Relaxed crystal structures

ZrRhSb (F-43m), relaxed in r2SCAN:
{"group": "F-43m", "cell": {"a": 6.296}, "sites": [["Zr", "4a", 0, 0, 0], ["Rh", "4c", 0.25, 0.25, 0.25], ["Sb", "4b", 0.5, 0.5, 0.5]]}

ScNiBi (F-43m), relaxed in r2SCAN:
{"group": "F-43m", "cell": {"a": 6.21}, "sites": [["Sc", "4a", 0, 0, 0], ["Ni", "4c", 0.25, 0.25, 0.25], ["Bi", "4b", 0.5, 0.5, 0.5]]}

ZrPdPb (F-43m), relaxed in r2SCAN:
{"group": "F-43m", "cell": {"a": 6.439}, "sites": [["Zr", "4a", 0, 0, 0], ["Pd", "4c", 0.25, 0.25, 0.25], ["Pb", "4b", 0.5, 0.5, 0.5]]}

ZrPtPb (F-43m), relaxed in r2SCAN:
{"group": "F-43m", "cell": {"a": 6.464}, "sites": [["Zr", "4a", 0, 0, 0], ["Pt", "4c", 0.25, 0.25, 0.25], ["Pb", "4b", 0.5, 0.5, 0.5]]}

ScPdBi (F-43m), relaxed in r2SCAN:
{"group": "F-43m", "cell": {"a": 6.469}, "sites": [["Sc", "4a", 0, 0, 0], ["Pd", "4c", 0.25, 0.25, 0.25], ["Bi", "4b", 0.5, 0.5, 0.5]]}

ZrNiPb (F-43m), relaxed in r2SCAN:
{"group": "F-43m", "cell": {"a": 6.196}, "sites": [["Zr", "4a", 0, 0, 0], ["Ni", "4c", 0.25, 0.25, 0.25], ["Pb", "4b", 0.5, 0.5, 0.5]]}

ZrPdPb (F-43m), relaxed in r2SCANh:
{"group": "F-43m", "cell": {"a": 6.421}, "sites": [["Zr", "4a", 0, 0, 0], ["Pd", "4c", 0.25, 0.25, 0.25], ["Pb", "4b", 0.5, 0.5, 0.5]]}

ZrPdPb (P63/mmc), relaxed in r2SCANh:
{"group": "P6_3/mmc", "cell": {"a": 4.738, "c": 6.162}, "sites": [["Zr", "2a", 0, 0, 0], ["Pd", "2c", "1/3", "2/3", 0.25], ["Pb", "2d", "1/3", "2/3", 0.75]]}
